Relaxed structures from a DFT study of AlEt3 adsorbed on dried amorphous SiO2, with strained, exposed Si and 1.4 free OH per nm²

They can include metastable forms and reference structures, such as a clean host or a free molecule. Learned potentials proposed many of the starting structures, and made any amorphous part.

A slab (AlC6H23O58Si29), relaxed in r2SCAN+rVV10 with the first 34 atoms held:
117
Lattice="12.0481 0 0 -0.1842 12.0409 0 0 0 31" pbc="T T F"
H 6.495 8.504 5
H 1.397 2.37 5.221
H 5.891 4.253 5.189
H 11.44 11.547 5.236
O 0.269 11.591 5.618
O 0.771 2.226 5.933
O 8.161 3.645 6.092
H 10.633 4.226 6.212
Si 6.606 3.958 6.436
Si 6.571 8.685 6.449
Si 0.771 0.764 6.654
O 7.192 10.182 6.744
H 2.94 4.14 6.884
Si 9.444 3.98 7.027
O 5.941 2.668 7.147
O 7.549 7.546 7.092
O 5.076 8.57 7.086
O 2.237 0.405 7.21
O 6.488 5.182 7.481
O 9.145 0.083 7.704
O 11.695 0.874 7.784
O 9.067 5.368 7.81
O 3.884 10.753 7.875
O 9.703 2.679 7.951
Si 7.654 6.183 7.968
Si 7.948 10.878 8
Si 3.326 0.06 8.346
Si 10.2 1.178 8.301
Si 4.285 9.267 8.312
O 8.806 9.659 8.647
O 2.967 8.441 8.835
O 6.863 11.426 9.101
O 5.329 9.28 9.562
O 2.308 11.819 9.685
Si 2.979 4.292 8.353
O 3.084 5.885 8.511
O 4.486 1.14 8.65
Si 5.341 2.504 8.633
O 4.331 3.692 9.007
O 1.741 3.65 9.203
O 6.593 2.649 9.643
O 7.398 6.401 9.554
Si 2.866 7.037 9.591
O 10.468 1.081 9.87
O 1.398 6.789 10.241
Si 9.106 9.528 10.281
O 9.169 3.251 10.537
O 4.087 7.12 10.667
O 10.521 10.166 10.738
Si 7.068 11.627 10.682
Si 7.735 2.521 10.754
Si 1.371 3.321 10.761
O 9.012 7.997 10.789
O 8.115 0.942 10.85
Si 10.455 2.304 10.92
O 11.811 3.167 10.883
Si 7.737 7.007 11.018
Si 5.046 8.418 10.955
O 7.949 10.339 11.085
Si 2.028 0.293 11.162
O 2.093 1.932 11.214
O 6.445 7.857 11.521
O 0.313 11.904 11.494
O 5.79 11.929 11.642
O 1.789 4.635 11.667
Si 1.208 6.169 11.727
O 4.311 9.385 12.01
Si 11.326 10.769 12.021
O 8.071 5.891 12.15
O 7.217 2.977 12.187
O 10.205 1.609 12.336
O 11.743 6.097 12.326
O 2.824 11.633 12.251
O 1.922 7.323 12.646
O 0.194 9.558 12.596
Si 3.612 10.437 13.023
O 10.252 11.348 13.148
Si 9.326 0.539 13.235
Si 6.255 0.084 13.278
O 7.692 11.734 13.314
Si 1.202 8.583 13.412
H 3.85 5.83 13.647
H 0.358 2.501 13.8
Si 7.514 2.653 13.752
H 2.77 3.216 13.792
Si 8.258 5.695 13.769
Si 11.402 6.351 13.905
O 2.47 9.554 13.863
O 4.853 11.171 13.862
O 6.242 1.582 13.983
H 1.361 1.089 14.073
O 9.828 6.061 14.114
O 8.811 1.769 14.245
O 7.797 4.183 14.28
O 0.102 7.742 14.361
C 1.08 2.06 14.499
H 4.69 7.076 14.55
O 7.426 6.786 14.606
C 2.277 2.989 14.745
C 4.175 6.108 14.652
H 6.472 6.678 14.689
O 0.083 5.164 14.83
H 11.537 4.424 15.019
H 4.903 5.349 14.963
H 3.032 2.445 15.329
H 0.536 1.845 15.426
H 2.43 7.093 15.476
C 3.021 6.186 15.658
Al 1.811 4.616 15.779
H 3.434 6.349 16.662
H -0.006 3.717 17.382
C 0.954 4.238 17.519
H 2.069 2.419 17.994
H 0.69 5.176 18.024
C 1.842 3.39 18.442
H 2.801 3.879 18.636
H 1.384 3.196 19.416

A slab (AlC6H23O58Si29), relaxed in r2SCAN+rVV10 with the first 34 atoms held:
117
Lattice="12.0481 0 0 -0.1842 12.0409 0 0 0 31" pbc="T T F"
H 6.495 8.504 5
H 1.397 2.37 5.221
H 5.891 4.253 5.189
H 11.44 11.547 5.236
O 0.269 11.591 5.618
O 0.771 2.226 5.933
O 8.161 3.645 6.092
H 10.633 4.226 6.212
Si 6.606 3.958 6.436
Si 6.571 8.685 6.449
Si 0.771 0.764 6.654
O 7.192 10.182 6.744
H 2.94 4.14 6.884
Si 9.444 3.98 7.027
O 5.941 2.668 7.147
O 7.549 7.546 7.092
O 5.076 8.57 7.086
O 2.237 0.405 7.21
O 6.488 5.182 7.481
O 9.145 0.083 7.704
O 11.695 0.874 7.784
O 9.067 5.368 7.81
O 3.884 10.753 7.875
O 9.703 2.679 7.951
Si 7.654 6.183 7.968
Si 7.948 10.878 8
Si 3.326 0.06 8.346
Si 10.2 1.178 8.301
Si 4.285 9.267 8.312
O 8.806 9.659 8.647
O 2.967 8.441 8.835
O 6.863 11.426 9.101
O 5.329 9.28 9.562
O 2.308 11.819 9.685
Si 2.979 4.29 8.351
O 3.081 5.883 8.513
O 4.486 1.139 8.65
Si 5.34 2.504 8.633
O 4.33 3.692 9.007
O 1.738 3.64 9.191
O 6.592 2.644 9.642
O 7.399 6.399 9.556
Si 2.866 7.037 9.591
O 10.461 1.075 9.87
O 1.396 6.797 10.237
Si 9.107 9.527 10.28
O 9.165 3.247 10.539
Si 1.362 3.316 10.748
O 4.088 7.12 10.666
O 10.522 10.162 10.739
Si 7.067 11.624 10.683
Si 7.729 2.52 10.757
O 9.011 7.995 10.789
O 8.111 0.941 10.862
Si 10.45 2.298 10.92
O 11.803 3.162 10.872
Si 7.736 7.007 11.02
Si 5.045 8.418 10.954
O 7.95 10.339 11.085
Si 2.027 0.289 11.163
O 2.086 1.93 11.211
O 6.444 7.858 11.521
O 0.315 11.895 11.502
O 1.77 4.634 11.649
O 5.788 11.923 11.643
Si 1.203 6.174 11.721
O 4.308 9.384 12.01
Si 11.323 10.762 12.026
O 7.207 2.983 12.187
O 8.068 5.896 12.157
O 10.211 1.606 12.339
O 11.734 6.119 12.311
O 2.826 11.635 12.252
O 1.927 7.32 12.642
O 0.182 9.545 12.606
Si 3.61 10.436 13.023
O 10.245 11.344 13.147
Si 9.322 0.537 13.232
Si 6.253 0.08 13.279
O 7.689 11.729 13.318
Si 1.203 8.576 13.413
H 3.095 4.894 13.682
Si 7.508 2.656 13.75
Si 8.26 5.697 13.777
H 0.596 2.467 13.852
Si 11.406 6.346 13.899
O 2.466 9.554 13.861
O 4.85 11.17 13.864
O 6.236 1.58 13.98
H 2.282 2.095 14.147
O 9.832 6.064 14.113
H 4.749 6.598 14.085
O 8.805 1.77 14.238
O 7.795 4.184 14.281
O 0.128 7.721 14.377
C 1.284 2.033 14.589
O 7.431 6.786 14.621
H 1.025 0.969 14.657
C 3.363 5.02 14.736
H 6.481 6.677 14.735
H 11.655 4.321 14.836
O 0.114 5.143 14.772
H 4.069 4.197 14.923
C 4.086 6.359 14.93
H 3.403 7.207 15.01
C 1.226 2.759 15.944
Al 1.774 4.672 15.878
H 4.671 6.362 15.856
H 0.224 2.639 16.384
H 1.885 2.237 16.65
H 1.647 6.887 17.145
C 1.49 5.84 17.438
H 11.352 5.947 17.412
C 0.114 5.7 18.105
H 2.274 5.644 18.181
H -0.064 4.676 18.445
H -0.008 6.352 18.974

A slab (AlC6H23O58Si29), relaxed in r2SCAN+rVV10 with the first 34 atoms held:
117
Lattice="12.0481 0 0 -0.1842 12.0409 0 0 0 31" pbc="T T F"
H 6.495 8.504 5
H 1.397 2.37 5.221
H 5.891 4.253 5.189
H 11.44 11.547 5.236
O 0.269 11.591 5.618
O 0.771 2.226 5.933
O 8.161 3.645 6.092
H 10.633 4.226 6.212
Si 6.606 3.958 6.436
Si 6.571 8.685 6.449
Si 0.771 0.764 6.654
O 7.192 10.182 6.744
H 2.94 4.14 6.884
Si 9.444 3.98 7.027
O 5.941 2.668 7.147
O 7.549 7.546 7.092
O 5.076 8.57 7.086
O 2.237 0.405 7.21
O 6.488 5.182 7.481
O 9.145 0.083 7.704
O 11.695 0.874 7.784
O 9.067 5.368 7.81
O 3.884 10.753 7.875
O 9.703 2.679 7.951
Si 7.654 6.183 7.968
Si 7.948 10.878 8
Si 3.326 0.06 8.346
Si 10.2 1.178 8.301
Si 4.285 9.267 8.312
O 8.806 9.659 8.647
O 2.967 8.441 8.835
O 6.863 11.426 9.101
O 5.329 9.28 9.562
O 2.308 11.819 9.685
Si 2.973 4.293 8.355
O 3.058 5.885 8.529
Si 5.34 2.508 8.636
O 4.485 1.142 8.652
O 4.331 3.698 9.003
O 1.738 3.636 9.2
O 7.393 6.405 9.553
Si 2.861 7.043 9.609
O 6.589 2.653 9.654
O 10.47 1.078 9.869
O 1.408 6.81 10.291
Si 9.114 9.532 10.274
O 9.171 3.245 10.548
O 4.099 7.125 10.666
O 10.529 10.172 10.719
Si 7.072 11.622 10.681
O 8.12 0.935 10.842
Si 7.735 2.513 10.761
Si 1.37 3.324 10.763
O 9.019 7.999 10.784
Si 10.457 2.294 10.926
O 11.81 3.158 10.892
Si 7.738 7.02 11.006
Si 5.048 8.423 10.959
O 7.956 10.336 11.083
Si 2.035 0.297 11.162
O 2.095 1.936 11.225
O 6.456 7.872 11.529
O 0.32 11.911 11.501
O 5.798 11.925 11.645
O 1.789 4.631 11.666
Si 1.226 6.169 11.776
O 4.315 9.391 12.015
Si 11.345 10.754 12.005
O 8.078 5.908 12.143
O 7.234 2.948 12.208
O 2.838 11.649 12.249
O 10.207 1.585 12.337
O 11.765 6.107 12.38
O 0.222 9.539 12.543
O 1.956 7.313 12.699
Si 3.614 10.446 13.024
O 10.267 11.315 13.143
Si 9.34 0.503 13.235
Si 6.266 0.073 13.281
H 5.368 4.519 13.345
H 4.175 5.768 13.258
O 7.701 11.702 13.309
Si 1.212 8.591 13.418
H 3.144 3.469 13.678
Si 8.334 5.647 13.728
Si 7.555 2.618 13.769
O 2.459 9.589 13.861
O 4.856 11.177 13.864
O 6.271 1.562 14
C 4.642 5.066 13.963
Si 11.441 6.372 13.972
O 9.816 6.201 14.107
O 7.953 4.146 14.246
O 8.836 1.713 14.268
O 0.109 7.804 14.382
C 3.582 4.077 14.477
O 7.285 6.556 14.628
H 7.451 7.501 14.76
O 0.103 5.287 14.937
H 11.775 4.407 15.009
H 2.756 4.599 14.969
H 4.354 8.347 14.964
H 6.719 9.131 14.977
H 4 3.383 15.212
Al 5.512 6.079 15.434
C 5.012 7.981 15.759
C 6.187 8.956 15.928
H 5.881 9.956 16.25
H 6.033 3.024 16.31
H 4.399 8.023 16.669
H 6.919 8.603 16.662
H 7.584 3.731 16.768
C 6.528 3.673 17.042
C 5.886 5.065 17.093
H 4.894 4.973 17.562
H 6.45 5.697 17.792
H 6.481 3.146 18

A slab (AlC6H23O58Si29), relaxed in r2SCAN+rVV10 with the first 34 atoms held:
117
Lattice="12.0481 0 0 -0.1842 12.0409 0 0 0 31" pbc="T T F"
H 6.495 8.504 5
H 1.397 2.37 5.221
H 5.891 4.253 5.189
H 11.44 11.547 5.236
O 0.269 11.591 5.618
O 0.771 2.226 5.933
O 8.161 3.645 6.092
H 10.633 4.226 6.212
Si 6.606 3.958 6.436
Si 6.571 8.685 6.449
Si 0.771 0.764 6.654
O 7.192 10.182 6.744
H 2.94 4.14 6.884
Si 9.444 3.98 7.027
O 5.941 2.668 7.147
O 7.549 7.546 7.092
O 5.076 8.57 7.086
O 2.237 0.405 7.21
O 6.488 5.182 7.481
O 9.145 0.083 7.704
O 11.695 0.874 7.784
O 9.067 5.368 7.81
O 3.884 10.753 7.875
O 9.703 2.679 7.951
Si 7.654 6.183 7.968
Si 7.948 10.878 8
Si 3.326 0.06 8.346
Si 10.2 1.178 8.301
Si 4.285 9.267 8.312
O 8.806 9.659 8.647
O 2.967 8.441 8.835
O 6.863 11.426 9.101
O 5.329 9.28 9.562
O 2.308 11.819 9.685
Si 2.974 4.294 8.355
O 3.063 5.886 8.527
Si 5.34 2.507 8.636
O 4.486 1.142 8.651
O 4.33 3.697 9.004
O 1.737 3.639 9.198
O 7.398 6.402 9.556
Si 2.862 7.043 9.607
O 6.589 2.653 9.655
O 10.471 1.08 9.869
O 1.407 6.809 10.284
Si 9.111 9.532 10.275
O 9.171 3.247 10.546
O 4.097 7.127 10.666
O 10.525 10.176 10.718
Si 7.071 11.624 10.681
O 8.123 0.936 10.84
Si 7.736 2.513 10.759
Si 1.369 3.326 10.76
O 9.016 8.001 10.788
Si 10.458 2.297 10.924
O 11.809 3.163 10.89
Si 7.737 7.02 11.011
Si 5.046 8.425 10.959
O 7.952 10.336 11.084
Si 2.034 0.299 11.161
O 2.091 1.938 11.221
O 6.452 7.871 11.53
O 0.319 11.911 11.501
O 5.798 11.933 11.645
O 1.789 4.633 11.664
Si 1.225 6.171 11.769
O 4.31 9.4 12.006
Si 11.342 10.756 12.003
O 7.238 2.949 12.207
O 8.081 5.914 12.156
O 10.208 1.589 12.336
O 2.837 11.655 12.251
O 11.765 6.108 12.373
O 0.211 9.536 12.542
O 1.953 7.318 12.691
Si 3.612 10.45 13.025
O 10.265 11.319 13.143
Si 9.341 0.507 13.233
H 5.456 4.722 13.196
H 4.146 5.846 13.165
Si 6.265 0.079 13.281
O 7.701 11.708 13.307
Si 1.208 8.593 13.414
H 3.375 3.421 13.484
Si 8.342 5.643 13.738
Si 7.556 2.62 13.768
C 4.682 5.166 13.839
O 2.451 9.595 13.855
O 4.853 11.187 13.861
O 6.273 1.566 14.005
Si 11.454 6.363 13.969
O 9.834 6.171 14.117
O 8.838 1.718 14.267
C 3.727 4.053 14.306
O 7.937 4.147 14.256
O 0.111 7.8 14.381
H 4.653 8.507 14.573
O 7.323 6.572 14.654
H 2.84 4.472 14.791
H 7.539 7.502 14.818
O 0.139 5.28 14.921
H 4.201 3.392 15.037
H 11.819 4.397 14.993
H 6.968 9.176 15.09
Al 5.475 6.205 15.336
C 5.068 8.145 15.519
C 6.253 9.038 15.918
H 5.957 10.057 16.186
H 4.264 8.28 16.252
H 6.041 3.198 16.389
H 6.809 8.637 16.773
H 7.504 4.04 16.892
C 6.441 3.917 17.114
C 5.695 5.256 17.057
H 4.668 5.101 17.421
H 6.137 5.942 17.793
H 6.374 3.435 18.095

A slab (AlC6H23O58Si29), relaxed in r2SCAN+rVV10 with the first 34 atoms held:
117
Lattice="12.0481 0 0 -0.1842 12.0409 0 0 0 31" pbc="T T F"
H 6.495 8.504 5
H 1.397 2.37 5.221
H 5.891 4.253 5.189
H 11.44 11.547 5.236
O 0.269 11.591 5.618
O 0.771 2.226 5.933
O 8.161 3.645 6.092
H 10.633 4.226 6.212
Si 6.606 3.958 6.436
Si 6.571 8.685 6.449
Si 0.771 0.764 6.654
O 7.192 10.182 6.744
H 2.94 4.14 6.884
Si 9.444 3.98 7.027
O 5.941 2.668 7.147
O 7.549 7.546 7.092
O 5.076 8.57 7.086
O 2.237 0.405 7.21
O 6.488 5.182 7.481
O 9.145 0.083 7.704
O 11.695 0.874 7.784
O 9.067 5.368 7.81
O 3.884 10.753 7.875
O 9.703 2.679 7.951
Si 7.654 6.183 7.968
Si 7.948 10.878 8
Si 3.326 0.06 8.346
Si 10.2 1.178 8.301
Si 4.285 9.267 8.312
O 8.806 9.659 8.647
O 2.967 8.441 8.835
O 6.863 11.426 9.101
O 5.329 9.28 9.562
O 2.308 11.819 9.685
Si 2.933 4.274 8.348
O 2.981 5.874 8.47
O 4.485 1.151 8.656
Si 5.343 2.527 8.672
O 4.305 3.713 8.988
O 1.707 3.608 9.207
O 7.352 6.453 9.523
Si 2.859 7.019 9.572
O 6.473 2.7 9.846
O 10.37 1.071 9.881
Si 9.181 9.544 10.248
O 1.425 6.794 10.294
O 4.158 7.029 10.564
O 9.049 3.224 10.663
O 9.061 8.012 10.72
O 10.602 10.155 10.695
Si 7.071 11.566 10.678
Si 1.312 3.283 10.765
O 11.747 3.109 10.887
Si 7.771 7.063 10.947
Si 5.052 8.354 10.904
O 7.951 0.942 10.963
Si 10.361 2.28 10.957
Si 7.609 2.529 11.003
O 8.054 10.36 11.073
Si 2.038 0.264 11.172
O 2.062 1.904 11.23
O 6.474 7.885 11.519
O 5.754 11.592 11.626
O 0.34 11.869 11.553
O 1.739 4.59 11.67
Si 1.224 6.147 11.774
O 4.193 9.225 11.947
O 8.172 5.929 12.004
Si 11.355 10.71 12.032
O 2.867 11.565 12.222
O 10.133 1.536 12.354
O 11.776 6.152 12.394
O 7.245 2.86 12.55
O 0.217 9.474 12.564
O 1.992 7.269 12.692
Si 3.552 10.288 12.962
O 10.26 11.265 13.151
Si 6.054 11.852 13.222
Si 9.32 0.449 13.286
O 7.682 11.645 13.323
Si 1.226 8.529 13.425
H 3.147 2.526 13.568
Si 8.545 5.79 13.581
O 8.961 4.254 13.907
O 2.449 9.517 13.891
O 4.823 10.83 13.897
O 5.741 1.093 14.006
Si 11.397 6.475 13.97
O 9.803 6.743 13.966
Si 7.971 2.928 14.061
H 6.627 6.826 14.064
O 8.889 1.585 14.405
H 1.638 2.797 14.436
H 2.125 0.354 14.546
C 2.671 2.455 14.548
O 7.25 6.213 14.46
O 0.228 7.769 14.469
H 11.201 4.486 14.915
O 11.795 5.244 14.938
C 2.763 1.031 15.125
Al 4.617 0.405 15.227
H 3.172 3.18 15.194
H 6.071 3.897 15.269
C 6.911 3.253 15.543
H 6.496 2.301 15.869
H 2.341 1.014 16.137
H 6.811 10.511 16.056
H 7.583 0.105 16.324
H 8.076 4.865 16.464
C 7.714 3.866 16.7
C 6.746 11.37 16.732
C 5.3 11.866 16.879
H 8.574 3.244 16.958
H 4.681 11.078 17.328
H 5.449 0.646 17.608
H 7.092 3.947 17.593
H 7.178 11.051 17.684

A slab (AlC6H23O58Si29), relaxed in r2SCAN+rVV10 with the first 34 atoms held:
117
Lattice="12.0481 0 0 -0.1842 12.0409 0 0 0 31" pbc="T T F"
H 6.495 8.504 5
H 1.397 2.37 5.221
H 5.891 4.253 5.189
H 11.44 11.547 5.236
O 0.269 11.591 5.618
O 0.771 2.226 5.933
O 8.161 3.645 6.092
H 10.633 4.226 6.212
Si 6.606 3.958 6.436
Si 6.571 8.685 6.449
Si 0.771 0.764 6.654
O 7.192 10.182 6.744
H 2.94 4.14 6.884
Si 9.444 3.98 7.027
O 5.941 2.668 7.147
O 7.549 7.546 7.092
O 5.076 8.57 7.086
O 2.237 0.405 7.21
O 6.488 5.182 7.481
O 9.145 0.083 7.704
O 11.695 0.874 7.784
O 9.067 5.368 7.81
O 3.884 10.753 7.875
O 9.703 2.679 7.951
Si 7.654 6.183 7.968
Si 7.948 10.878 8
Si 3.326 0.06 8.346
Si 10.2 1.178 8.301
Si 4.285 9.267 8.312
O 8.806 9.659 8.647
O 2.967 8.441 8.835
O 6.863 11.426 9.101
O 5.329 9.28 9.562
O 2.308 11.819 9.685
Si 3.099 4.314 8.327
O 3.168 5.905 8.492
Si 5.374 2.483 8.63
O 4.468 1.154 8.66
O 4.441 3.729 9.015
O 1.881 3.619 9.127
O 7.329 6.406 9.539
O 6.683 2.539 9.556
Si 2.866 7.031 9.58
O 10.434 1.148 9.895
O 1.384 6.744 10.175
Si 9.073 9.461 10.261
O 11.788 3.383 10.429
Si 1.347 3.356 10.628
O 10.523 10.05 10.607
O 9.119 3.247 10.674
O 4.058 7.13 10.684
Si 7.088 11.575 10.724
Si 7.715 2.431 10.764
Si 10.541 2.461 10.838
O 8.954 7.937 10.791
O 8.139 0.879 10.925
Si 7.661 6.972 11.013
Si 4.996 8.44 10.969
Si 1.931 0.298 11.099
O 7.97 10.29 11.116
O 1.925 1.935 11.191
O 0.233 11.853 11.269
O 1.741 4.604 11.618
O 6.392 7.856 11.558
Si 1.127 6.126 11.657
Si 11.3 10.722 11.848
O 5.866 11.759 11.788
O 4.2 9.394 12.008
O 6.968 2.864 12.105
O 7.959 5.806 12.1
O 11.643 6.052 12.197
O 2.612 11.59 12.231
O 10.838 2.048 12.368
O 0.106 9.518 12.51
O 1.823 7.267 12.601
O 10.287 11.491 12.875
Si 3.372 10.386 13.005
Si 1.041 8.496 13.352
Si 10.305 0.978 13.465
Si 5.865 11.851 13.457
Si 7.47 2.41 13.579
Si 8.209 5.464 13.687
O 8.759 1.42 13.752
Si 11.331 6.21 13.812
O 2.282 9.47 13.848
O 4.437 11.198 13.928
O 6.255 1.371 14.009
H 1.168 1.528 14.041
O 9.746 5.925 14.019
O 7.029 10.918 14.02
O 7.928 3.894 14.149
H 6.751 7.08 14.126
O -0.058 7.662 14.269
H 9.343 8.854 14.416
H 0.729 11.874 14.446
H 11.928 4.199 14.576
O 7.188 6.355 14.579
O 0.131 5.121 14.668
C 0.743 0.856 14.79
C 11.298 1.126 15.013
H 10.371 9.971 15.251
H 11.136 2.124 15.438
C 9.427 9.419 15.352
Al 7.955 10.69 15.441
H 1.315 0.985 15.71
H 10.901 0.434 15.763
H 10.41 7.831 16.497
H 8.654 7.801 16.604
C 9.52 8.463 16.552
H 6.607 0.098 16.844
H 8.747 1.456 16.863
C 7.386 11.656 17.045
H 9.572 9.007 17.499
C 8.563 0.657 17.588
H 9.531 0.21 17.827
H 7.184 10.917 17.831
H 8.197 1.133 18.501

A slab (AlC6H23O58Si29), relaxed in r2SCAN+rVV10 with the first 34 atoms held:
117
Lattice="12.0481 0 0 -0.1842 12.0409 0 0 0 31" pbc="T T F"
H 6.495 8.504 5
H 1.397 2.37 5.221
H 5.891 4.253 5.189
H 11.44 11.547 5.236
O 0.269 11.591 5.618
O 0.771 2.226 5.933
O 8.161 3.645 6.092
H 10.633 4.226 6.212
Si 6.606 3.958 6.436
Si 6.571 8.685 6.449
Si 0.771 0.764 6.654
O 7.192 10.182 6.744
H 2.94 4.14 6.884
Si 9.444 3.98 7.027
O 5.941 2.668 7.147
O 7.549 7.546 7.092
O 5.076 8.57 7.086
O 2.237 0.405 7.21
O 6.488 5.182 7.481
O 9.145 0.083 7.704
O 11.695 0.874 7.784
O 9.067 5.368 7.81
O 3.884 10.753 7.875
O 9.703 2.679 7.951
Si 7.654 6.183 7.968
Si 7.948 10.878 8
Si 3.326 0.06 8.346
Si 10.2 1.178 8.301
Si 4.285 9.267 8.312
O 8.806 9.659 8.647
O 2.967 8.441 8.835
O 6.863 11.426 9.101
O 5.329 9.28 9.562
O 2.308 11.819 9.685
Si 3.076 4.322 8.326
O 3.148 5.911 8.495
Si 5.354 2.49 8.625
O 4.461 1.156 8.653
O 4.418 3.733 9.007
O 1.853 3.634 9.127
O 6.629 2.538 9.593
O 7.353 6.395 9.55
Si 2.862 7.037 9.588
O 10.439 1.16 9.894
O 1.382 6.76 10.194
Si 9.076 9.464 10.262
O 9.096 3.285 10.54
O 11.789 3.384 10.484
Si 1.353 3.371 10.641
O 10.524 10.072 10.591
Si 7.724 2.44 10.739
O 4.057 7.132 10.688
Si 7.093 11.579 10.723
Si 10.498 2.496 10.806
O 8.962 7.943 10.801
O 8.145 0.889 10.919
Si 7.67 6.971 11.031
Si 4.999 8.442 10.973
Si 1.939 0.32 11.092
O 7.981 10.301 11.12
O 1.951 1.955 11.19
O 0.227 11.91 11.249
O 6.399 7.862 11.543
O 1.76 4.62 11.622
Si 1.142 6.14 11.679
Si 11.322 10.748 11.815
O 5.871 11.757 11.787
O 4.195 9.406 11.999
O 7.092 2.876 12.131
O 7.979 5.823 12.144
O 11.665 6.053 12.234
O 2.594 11.6 12.231
O 10.602 2.124 12.367
O 0.148 9.553 12.456
O 1.83 7.284 12.621
O 10.325 11.524 12.855
Si 3.368 10.398 12.998
Si 1.048 8.533 13.341
Si 10.354 0.985 13.48
Si 5.846 11.871 13.455
Si 7.506 2.401 13.617
Si 8.245 5.454 13.727
Si 11.352 6.257 13.843
O 2.283 9.495 13.853
O 4.421 11.223 13.915
O 8.762 1.29 13.963
O 6.234 1.421 13.967
O 9.774 5.944 14.049
O 7.026 11.051 14.125
O 8.017 3.861 14.175
O -0.083 7.742 14.25
H 0.345 1.767 14.435
H 8.806 8.951 14.504
O 0.173 5.226 14.744
O 7.206 6.237 14.681
H 7.228 7.197 14.686
C 11.496 1.329 14.893
H 11.855 4.358 14.927
H 10.458 10.664 15.209
Al 8.044 11.794 15.335
H 11.825 0.408 15.375
H 10.403 3.147 15.483
C 9 9.135 15.566
C 9.529 10.569 15.77
C 10.908 2.288 15.938
H 9.711 8.381 15.912
H 8.06 8.963 16.103
H 10.148 1.79 16.543
H 7.517 1.869 16.622
H 11.676 2.656 16.621
H 6.315 0.63 16.755
C 7.399 0.789 16.791
H 9.8 10.711 16.824
C 7.917 0.445 18.196
H 8.989 0.637 18.295
H 7.586 11.428 18.429
H 7.415 1.02 18.979
